Relaxed structures: Ir(001) on ZrO2-ended BaZrO3(001) (cubic perovskite structure)

The metal film is strained to fit the substrate, and the learned potential PET-MAD placed it. DFT then relaxed the substrate's upper half and the film's two nearest planes, with the rest of the film rigid.

The substrate's slab alone (8 Ba, 24 O and 8 Zr atoms), relaxed in r2SCAN+rVV10:
40
Lattice="8.3866 0 0 0 8.3866 0 0 0 25.3356" pbc="T T F"
O 2.098 2.1 5.5
O 6.292 2.1 5.5
O 2.098 6.293 5.5
O 6.292 6.293 5.5
Ba 4.192 4.19 5.616
Ba 8.385 4.19 5.616
Ba 4.192 8.383 5.616
Ba 8.385 8.383 5.616
O 2.097 0 7.541
O 6.29 0 7.541
O 0 2.097 7.541
Zr 2.097 2.097 7.541
O 4.193 2.097 7.541
Zr 6.29 2.097 7.541
O 2.097 4.193 7.541
O 6.29 4.193 7.541
O 0 6.29 7.541
Zr 2.097 6.29 7.541
O 4.193 6.29 7.541
Zr 6.29 6.29 7.541
O 2.096 2.096 9.697
O 6.289 2.096 9.697
O 2.096 6.289 9.697
O 6.289 6.289 9.697
Ba 0 -0.001 9.779
Ba 4.193 -0.001 9.779
Ba 0 4.193 9.779
Ba 4.193 4.193 9.779
Zr 2.096 2.095 11.671
O 4.192 2.095 11.703
Zr 6.289 2.095 11.671
O 8.385 2.095 11.703
O 2.095 4.192 11.703
O 6.288 4.192 11.703
Zr 2.096 6.288 11.671
O 4.192 6.288 11.703
Zr 6.289 6.288 11.671
O 8.385 6.288 11.703
O 2.095 8.385 11.703
O 6.288 8.385 11.703

The strained film alone (36 Ir atoms), relaxed in r2SCAN+rVV10:
36
Lattice="8.3866 0 0 0 8.3866 0 0 0 25.3356" pbc="T T F"
Ir 0.365 0.852 14.088
Ir 3.16 0.852 14.088
Ir 5.956 0.852 14.088
Ir 0.365 3.648 14.088
Ir 3.16 3.648 14.088
Ir 5.956 3.648 14.088
Ir 0.365 6.443 14.088
Ir 3.16 6.443 14.088
Ir 5.956 6.443 14.088
Ir 1.763 2.25 15.84
Ir 4.559 2.25 15.84
Ir 7.354 2.25 15.84
Ir 1.763 5.045 15.84
Ir 4.559 5.045 15.84
Ir 7.354 5.045 15.84
Ir 1.763 7.841 15.84
Ir 4.559 7.841 15.84
Ir 7.354 7.841 15.84
Ir 0.366 0.853 17.726
Ir 3.161 0.853 17.726
Ir 5.957 0.853 17.726
Ir 0.366 3.649 17.726
Ir 3.161 3.649 17.726
Ir 5.957 3.649 17.726
Ir 0.366 6.444 17.726
Ir 3.161 6.444 17.726
Ir 5.957 6.444 17.726
Ir 1.764 2.251 19.643
Ir 4.559 2.251 19.643
Ir 7.355 2.251 19.643
Ir 1.764 5.047 19.643
Ir 4.559 5.047 19.643
Ir 7.355 5.047 19.643
Ir 1.764 7.842 19.643
Ir 4.559 7.842 19.643
Ir 7.355 7.842 19.643
